Relaxed crystal structures

TiO (P-62m), relaxed in r2SCAN+U:
{"group": "P-62m", "cell": {"a": 5.009, "c": 2.893}, "sites": [["Ti", "1a", 0, 0, 0], ["Ti", "2d", "1/3", "2/3", 0.5], ["O", "3f", 0.3917, 0, 0]]}

Ti3O4 (Pmmm), relaxed in r2SCAN+U:
{"group": "Pmmm", "cell": {"a": 3.075, "b": 6.008, "c": 4.088}, "sites": [["Ti", "1e", 0, 0.5, 0], ["Ti", "2p", 0.5, 0.2316, 0.5], ["O", "1g", 0, 0.5, 0.5], ["O", "1c", 0, 0, 0.5], ["O", "2o", 0.5, 0.2683, 0]]}

Ti2O3 (Fddd), relaxed in r2SCAN+U:
{"group": "Fddd", "origin": 2, "cell": {"a": 6.076, "b": 8.179, "c": 17.806}, "sites": [["Ti", "16g", 0.125, 0.125, 0.0325], ["Ti", "16g", 0.125, 0.125, 0.868], ["O", "16e", 0.9083, 0.125, 0.125], ["O", "32h", 0.61, 0.3781, 0.0455]]}

Ti2O3 (Cmcm), relaxed in r2SCAN+U:
{"group": "Cmcm", "cell": {"a": 4.004, "b": 12.812, "c": 4.264}, "sites": [["Ti", "4c", 0, 0.5728, 0.25], ["Ti", "4c", 0, 0.258, 0.25], ["O", "4c", 0, 0.1037, 0.25], ["O", "4c", 0, 0.415, 0.25], ["O", "4c", 0, 0.7372, 0.25]]}

CaTi2O4 (Cmcm), relaxed in r2SCAN+U:
{"group": "Cmcm", "cell": {"a": 3.094, "b": 10.025, "c": 9.986}, "sites": [["Ca", "4c", 0, 0.3858, 0.25], ["Ti", "8f", 0, 0.132, 0.0678], ["O", "4b", 0, 0.5, 0], ["O", "4c", 0, 0.0592, 0.25], ["O", "8f", 0, 0.2278, 0.6072]]}

CaTi3O5 (P21/m), relaxed in r2SCAN+U:
{"group": "P2_1/m", "cell": {"a": 3.112, "b": 12.666, "c": 5.279, "beta": 106.41}, "sites": [["Ca", "2e", 0.4731, 0.25, 0.9604], ["Ti", "2a", 0, 0, 0], ["Ti", "4f", 0.2547, 0.6072, 0.5309], ["O", "2e", 0.8072, 0.25, 0.622], ["O", "4f", 0.0864, 0.136, 0.1844], ["O", "4f", 0.3771, 0.0465, 0.7301]]}

Ca2Ti5O9 (P1), relaxed in r2SCAN+U:
{"group": "P1", "cell": {"a": 3.099, "b": 5.258, "c": 11.686, "alpha": 102.31, "beta": 90.4, "gamma": 106.88}, "sites": [["Ca", "1a", 0, 0, 0], ["Ca", "1a", 0.0983, 0.2244, 0.5674], ["Ti", "1a", 0.3218, 0.6392, 0.4031], ["Ti", "1a", 0.4054, 0.8208, 0.7235], ["Ti", "1a", 0.5724, 0.1156, 0.2838], ["Ti", "1a", 0.7012, 0.4114, 0.8434], ["Ti", "1a", 0.784, 0.5804, 0.161], ["O", "1a", 0.0529, 0.115, 0.7884], ["O", "1a", 0.18, 0.3563, 0.2259], ["O", "1a", 0.3493, 0.7066, 0.8794], ["O", "1a", 0.4227, 0.8429, 0.1307], ["O", "1a", 0.4274, 0.882, 0.5676], ["O", "1a", 0.6631, 0.3654, 0.436], ["O", "1a", 0.6739, 0.3482, 0.0056], ["O", "1a", 0.7521, 0.5191, 0.6907], ["O", "1a", 0.9471, 0.8605, 0.3277]]}

Ca2Ti5O9 (P-1), relaxed in r2SCAN+U:
{"group": "P-1", "cell": {"a": 5.255, "b": 11.737, "c": 6.199, "alpha": 97.27, "beta": 106.92, "gamma": 99.17}, "sites": [["Ca", "2i", 0.168, 0.2822, 0.1151], ["Ca", "2i", 0.174, 0.2848, 0.6192], ["Ti", "2i", 0.0117, 0.0005, 0.7559], ["Ti", "2i", 0.5916, 0.1198, 0.9267], ["Ti", "2i", 0.5929, 0.1232, 0.4291], ["Ti", "2i", 0.7379, 0.4409, 0.5459], ["Ti", "2i", 0.7327, 0.4395, 0.0422], ["O", "2i", 0.8884, 0.1513, 0.7581], ["O", "2i", 0.8938, 0.1537, 0.2748], ["O", "2i", 0.3013, 0.0559, 0.0937], ["O", "2i", 0.2989, 0.0467, 0.5761], ["O", "2i", 0.5149, 0.2783, 0.451], ["O", "2i", 0.5128, 0.2842, 0.9534], ["O", "2i", 1.0008, 0.4061, 0.3528], ["O", "2i", 0.9979, 0.4052, 0.8515], ["O", "2i", 0.4993, 0.4997, 0.7468]]}

Ca2Ti5O9 (Pmm2), relaxed in r2SCAN+U:
{"group": "Pmm2", "cell": {"a": 3.965, "b": 11.892, "c": 3.981}, "sites": [["Ca", "2g", 0, 0.337, 0], ["Ti", "1a", 0, 0, 0.4246], ["Ti", "1c", 0.5, 0, 0.9306], ["Ti", "1d", 0.5, 0.5, 0.4398], ["Ti", "2h", 0.5, 0.1822, 0.4328], ["O", "1a", 0, 0, 0.9232], ["O", "1b", 0, 0.5, 0.3807], ["O", "1d", 0.5, 0.5, 0.8937], ["O", "2g", 0, 0.1766, 0.4128], ["O", "2h", 0.5, 0.1754, 0.9133], ["O", "2h", 0.5, 0.3404, 0.3723]]}

Ca2Ti5O9 (P-1), relaxed in r2SCAN+U:
{"group": "P-1", "cell": {"a": 3.091, "b": 5.237, "c": 22.81, "alpha": 88.37, "beta": 86.18, "gamma": 73.12}, "sites": [["Ca", "2i", 0.0622, 0.7667, 0.1098], ["Ca", "2i", 0.2624, 0.7913, 0.6731], ["Ti", "2i", 0.1466, 0.2174, 0.4698], ["Ti", "2i", 0.2785, 0.2573, 0.1895], ["Ti", "2i", 0.3545, 0.2627, 0.0298], ["Ti", "2i", 0.4327, 0.705, 0.4104], ["Ti", "2i", 0.4872, 0.2733, 0.7501], ["O", "1a", 0, 0, 0], ["O", "1h", 0.5, 0.5, 0.5], ["O", "2i", 0.0952, 0.4393, 0.3936], ["O", "2i", 0.105, 0.0073, 0.7801], ["O", "2i", 0.147, 0.4433, 0.2668], ["O", "2i", 0.2208, 0.0488, 0.5594], ["O", "2i", 0.2935, 0.4576, 0.9529], ["O", "2i", 0.3526, 0.4625, 0.8275], ["O", "2i", 0.3893, 0.1136, 0.1097], ["O", "2i", 0.404, 0.8677, 0.3289]]}
